Relaxed point defects in Cu2HgSnSe4 (I-42m)

Each is one defect in a periodic cell, named by the atoms that it adds and removes. Nearby atoms may have rearranged, and its site needn't be the most stable one. Unless it was free, the lattice is the bulk crystal's, which may come from another functional.

Sn in place of one Hg atom (Cu12Hg5Se24Sn7, charge +2), relaxed in r2SCAN:
48
Lattice="2.932 -8.796 -5.741 2.932 8.796 -5.741 8.796 -2.932 5.741" pbc="T T T"
Cu 5.859 -2.925 -8.598
Cu 8.77 0.003 -8.608
Cu 5.862 2.896 -8.598
Se 7.282 -4.454 -7.39
Se 4.446 -1.417 -7.366
Se 10.294 -1.433 -7.398
Se 4.431 4.429 -7.387
Se 7.28 1.41 -7.335
Hg 8.771 -2.911 -5.751
Sn 5.888 -5.813 -5.686
Sn 5.844 -0.007 -5.708
Se 13.161 -1.453 -4.154
Se 4.406 7.312 -4.156
Se 7.288 -7.292 -4.117
Se 4.41 -4.436 -4.1
Se 10.283 -4.421 -4.103
Se 7.284 -1.426 -4.102
Se 4.43 1.441 -4.091
Se 10.305 1.415 -4.087
Se 7.285 4.445 -4.091
Cu 8.794 -5.872 -2.867
Cu 5.865 -2.942 -2.873
Cu 11.729 -2.941 -2.861
Cu 2.927 -0.007 -2.88
Cu 8.783 -0.007 -2.868
Cu 5.876 2.923 -2.864
Se 10.239 -7.376 -1.65
Se 4.373 -1.502 -1.651
Se 7.371 -4.362 -1.642
Se 10.228 -1.509 -1.645
Se 1.49 1.462 -1.599
Se 7.398 1.523 -1.644
Se 10.237 4.375 -1.586
Sn 8.744 -8.736 -0.062
Sn 2.99 -2.973 -0.06
Sn 11.722 -11.721 -0.002
Hg 5.886 -5.855 -0.014
Hg 11.725 -5.846 -0.012
Sn 8.803 -2.943 -0.024
Hg 5.867 0.014 -0.015
Hg 11.723 -0.022 -0.012
Sn 8.745 2.881 0.084
Se 10.212 -4.354 1.618
Se 7.386 -1.508 1.59
Se 10.237 1.484 1.659
Cu 5.886 -2.918 2.842
Cu 8.791 -5.846 2.878
Cu 8.8 -0.039 2.878

Hg in place of one Cu atom (Cu23Hg13Se48Sn12, charge +1), relaxed in r2SCAN:
96
Lattice="-8.796 -8.796 -5.741 8.796 -8.796 -5.741 5.864 -5.864 11.482" pbc="T T T"
Hg -0.009 -14.65 -8.626
Se 4.467 -13.149 -7.371
Se 1.581 -16.296 -7.228
Se -1.594 -13.009 -7.229
Hg 3.018 -14.576 -5.658
Sn 0.025 -11.676 -5.703
Sn 5.879 -11.72 -5.738
Hg 2.937 -8.779 -5.731
Se 7.151 -7.459 -4.254
Se 4.456 -16.188 -4.088
Se 1.404 -13.151 -4.091
Se 7.283 -13.147 -4.109
Se -1.424 -10.29 -4.088
Se 4.415 -10.334 -4.119
Se -4.437 -7.285 -4.103
Se 1.419 -7.29 -4.107
Cu 2.925 -17.595 -2.864
Cu -0.008 -14.66 -2.853
Cu 5.864 -14.656 -2.869
Cu -2.916 -11.738 -2.872
Cu 2.916 -11.731 -2.859
Cu 8.793 -11.734 -2.872
Cu -5.812 -8.856 -2.904
Cu -0.004 -8.787 -2.858
Cu -2.917 -5.868 -2.878
Cu 2.926 -5.868 -2.871
Cu 5.804 -8.864 -2.818
Se 7.399 -16.064 -1.651
Se 4.35 -19.121 -1.645
Se 1.514 -16.082 -1.628
Se -1.509 -13.242 -1.62
Se 4.352 -13.239 -1.633
Se -4.322 -10.239 -1.622
Se 1.505 -10.213 -1.626
Se 7.378 -10.231 -1.628
Se -1.507 -7.365 -1.621
Se 4.338 -7.383 -1.624
Se 1.516 -4.355 -1.633
Hg 5.782 -17.502 -0.087
Sn 2.92 -14.643 -0.009
Sn 8.795 -14.65 0.003
Hg -5.859 -11.73 0
Hg -0.004 -11.725 0.002
Hg 5.851 -11.741 0.01
Sn -2.922 -8.79 0.002
Sn 2.92 -8.808 0.011
Sn 8.777 -8.847 0.044
Hg 0.005 -5.855 0.004
Sn 2.936 -2.942 -0.005
Hg 5.783 -5.947 0.088
Se 7.51 -18.935 1.48
Se 4.343 -16.063 1.624
Se 10.247 -16.06 1.613
Se -4.345 -13.24 1.626
Se 1.51 -13.238 1.63
Se 7.367 -13.243 1.633
Se -1.505 -10.212 1.63
Se 4.362 -10.215 1.628
Se 1.511 -7.372 1.631
Se 1.512 -1.527 1.629
Se 10.22 -10.241 1.654
Se 7.383 -7.385 1.657
Se 4.336 -4.34 1.66
Cu 2.863 -17.517 2.827
Cu -2.929 -11.724 2.849
Cu 8.868 -17.535 2.909
Cu 5.863 -14.661 2.872
Cu 11.744 -14.66 2.863
Cu -0.014 -14.648 2.859
Cu 2.951 -11.737 2.854
Cu 8.776 -11.73 2.877
Cu 0.009 -8.798 2.865
Cu 5.855 -8.795 2.882
Cu 2.914 -5.858 2.881
Se 7.292 -16.167 4.106
Se 1.392 -16.134 4.121
Se 4.448 -13.152 4.11
Se 10.294 -13.163 4.085
Se -1.419 -13.126 4.093
Se 1.453 -10.305 4.083
Se 7.28 -10.308 4.119
Se 4.439 -7.276 4.107
Se 1.418 -4.434 4.121
Hg -2.846 -14.735 5.655
Hg 2.948 -14.657 5.738
Sn 0.062 -11.745 5.696
Sn 5.868 -11.735 5.741
Sn 11.672 -11.711 5.701
Hg 2.949 -8.799 5.737
Hg 8.786 -8.788 5.734
Sn 5.863 -5.87 5.739
Se 4.45 -10.313 7.364
Se 10.296 -10.31 7.373
Se 7.286 -7.285 7.366
Cu 5.88 -8.808 8.596
Se 4.354 -7.397 9.823

One Cu vacancy (Cu23Hg12Se48Sn12, charge -1), relaxed in r2SCAN:
95
Lattice="-8.796 -8.796 -5.741 8.796 -8.796 -5.741 5.864 -5.864 11.482" pbc="T T T"
Hg -0.064 -17.503 -11.412
Se -1.498 -15.991 -9.799
Se 1.337 -16.153 -7.42
Se -1.325 -13.162 -7.424
Se 4.429 -13.144 -7.36
Sn 0.032 -17.58 -5.761
Hg 2.855 -14.726 -5.801
Hg -2.848 -14.58 -5.805
Sn -0.025 -11.732 -5.76
Hg 2.933 -20.515 -5.739
Sn -5.868 -11.712 -5.729
Sn 5.859 -11.726 -5.745
Se 4.431 -16.16 -4.123
Se 1.421 -13.138 -4.131
Se 7.28 -13.147 -4.109
Se -7.288 -10.292 -4.109
Se -1.419 -10.303 -4.115
Se 4.444 -10.308 -4.108
Se -4.455 -7.287 -4.108
Se 1.422 -7.279 -4.106
Cu 2.931 -17.591 -2.874
Cu 0.006 -14.661 -2.892
Cu 5.855 -14.659 -2.87
Cu -2.933 -11.732 -2.877
Cu 2.926 -11.727 -2.873
Cu 8.789 -11.718 -2.868
Cu -0.005 -8.792 -2.868
Cu 5.883 -8.76 -2.932
Cu -2.95 -5.859 -2.861
Cu 2.941 -5.863 -2.867
Cu -5.895 -8.766 -2.807
Se 4.343 -19.093 -1.606
Se 1.514 -16.072 -1.634
Se 7.359 -16.085 -1.618
Se -1.502 -13.24 -1.632
Se 4.347 -13.236 -1.626
Se -4.344 -10.212 -1.631
Se 1.518 -10.205 -1.628
Se 7.37 -10.198 -1.633
Se -1.513 -7.368 -1.62
Se 4.373 -7.367 -1.624
Se 1.517 -4.342 -1.626
Hg 0.021 -17.587 0.012
Sn 2.946 -14.674 0.008
Sn 8.8 -14.664 -0.008
Sn -2.93 -14.649 -0.001
Hg 0.009 -11.721 0.001
Hg 5.878 -11.715 -0.016
Sn -2.936 -8.791 0.006
Sn 2.945 -8.778 -0.003
Hg 0.004 -5.849 0.003
Hg 5.935 -17.66 0.065
Se 1.521 -19.095 1.636
Se 4.351 -16.103 1.637
Se 10.211 -16.079 1.634
Se 1.51 -13.248 1.63
Se 7.377 -13.241 1.62
Se -1.519 -10.22 1.633
Se 4.353 -10.218 1.626
Se 10.211 -10.221 1.631
Se 1.507 -7.379 1.633
Se 7.377 -7.38 1.607
Se 4.361 -4.362 1.611
Se 7.356 -19.189 1.678
Cu 8.769 -17.632 2.816
Cu -0.015 -14.653 2.88
Cu 5.872 -14.674 2.863
Cu 11.723 -14.658 2.88
Cu -2.946 -11.722 2.888
Cu 2.939 -11.737 2.867
Cu 8.785 -11.725 2.872
Cu -0.008 -8.799 2.879
Cu 5.876 -8.799 2.858
Cu 2.94 -5.866 2.863
Cu 2.957 -17.62 2.951
Se 1.416 -16.165 4.119
Se 7.298 -16.18 4.115
Se 4.461 -13.152 4.109
Se -1.417 -13.136 4.134
Se 10.303 -13.137 4.115
Se 1.433 -10.309 4.112
Se 7.287 -10.3 4.12
Se 4.457 -7.283 4.107
Se 1.424 -4.442 4.106
Hg 8.792 -14.662 5.734
Sn 5.864 -11.722 5.746
Hg 2.933 -8.782 5.739
Hg 2.926 -14.64 5.75
Sn -0.006 -11.693 5.762
Sn 11.739 -11.748 5.763
Se 4.435 -10.307 7.378
Se 7.277 -7.281 7.373
Se 4.441 -4.442 7.375
Cu 5.85 -8.789 8.62
Se 4.363 -7.357 9.878

Cu in place of one Hg atom (Cu25Hg11Se48Sn12, charge -1), relaxed in r2SCAN:
96
Lattice="-8.796 -8.796 -5.741 8.796 -8.796 -5.741 5.864 -5.864 11.482" pbc="T T T"
Se -1.372 -16.218 -10.002
Cu -0.032 -14.728 -8.667
Se 1.422 -16.17 -7.364
Se -1.416 -13.18 -7.399
Se 4.472 -13.111 -7.363
Hg 2.956 -14.651 -5.762
Sn -0.014 -11.746 -5.758
Sn 5.927 -11.666 -5.763
Hg -2.966 -8.79 -5.735
Hg 2.947 -8.795 -5.74
Se 4.449 -16.179 -4.115
Se 1.422 -13.152 -4.122
Se 7.285 -13.139 -4.115
Se -1.427 -10.318 -4.123
Se 4.459 -10.307 -4.114
Se -4.464 -7.287 -4.096
Se 1.415 -7.286 -4.111
Cu 2.937 -17.598 -2.872
Cu 0.003 -14.664 -2.876
Cu 5.871 -14.662 -2.876
Cu -2.95 -11.725 -2.868
Cu 2.947 -11.737 -2.883
Cu 8.824 -11.674 -2.934
Cu -5.935 -8.84 -2.917
Cu -0.01 -8.8 -2.871
Cu 5.922 -8.754 -2.939
Cu -2.942 -5.86 -2.866
Cu 2.933 -5.866 -2.869
Se 4.378 -7.385 -1.652
Se 4.352 -19.112 -1.623
Se 1.515 -16.085 -1.627
Se 7.384 -16.079 -1.619
Se 4.352 -13.25 -1.623
Se -1.518 -13.244 -1.632
Se -4.385 -10.212 -1.647
Se 1.518 -10.224 -1.636
Se 7.379 -10.21 -1.64
Se -1.522 -7.387 -1.62
Se 1.514 -4.347 -1.63
Hg 0.015 -17.6 0.024
Hg 5.866 -17.609 0.007
Sn 2.916 -14.655 0.014
Sn 8.815 -14.653 0.001
Hg 0.001 -11.726 0.001
Hg 5.879 -11.717 -0.01
Sn -2.939 -8.829 0.002
Sn 2.945 -8.792 -0.015
Sn 8.792 -8.794 -0.002
Hg -0.003 -5.853 -0.004
Hg 5.84 -5.84 0.001
Sn 2.87 -2.875 0.019
Cu 0.001 -0.005 -0.004
Se 1.374 -1.383 1.484
Se 7.376 -19.12 1.637
Se 4.344 -16.083 1.633
Se 10.238 -16.069 1.648
Se 7.372 -13.246 1.632
Se 4.344 -10.224 1.63
Se 10.211 -10.22 1.631
Se 1.511 -7.386 1.62
Se 7.361 -7.373 1.624
Se 4.318 -4.331 1.619
Se 1.484 -13.245 1.652
Se -1.524 -10.25 1.651
Cu 2.92 -17.597 2.877
Cu 8.8 -17.591 2.862
Cu 5.849 -14.656 2.88
Cu 11.78 -14.697 2.931
Cu -0.057 -14.625 2.925
Cu -2.898 -11.782 2.941
Cu 2.91 -11.722 2.88
Cu 8.79 -11.729 2.878
Cu -0.008 -8.802 2.868
Cu 5.852 -8.794 2.875
Cu 2.914 -5.856 2.873
Se 1.404 -16.173 4.111
Se 7.281 -16.175 4.114
Se 4.434 -13.138 4.127
Se 10.321 -13.15 4.11
Se 1.38 -10.334 4.134
Se 7.281 -10.303 4.123
Se 4.426 -7.285 4.12
Se 1.406 -4.414 4.094
Se -1.552 -13.289 4.258
Sn -0.064 -11.796 5.731
Hg 2.907 -8.819 5.747
Sn 5.86 -5.869 5.747
Hg 2.941 -2.949 5.747
Sn 11.788 -11.792 5.761
Sn 5.855 -11.713 5.758
Se 4.444 -10.288 7.398
Se 10.335 -10.344 7.363
Se 7.287 -7.288 7.372
Se 4.448 -4.449 7.383
Cu 5.839 -8.747 8.669
Se 4.491 -7.247 9.993
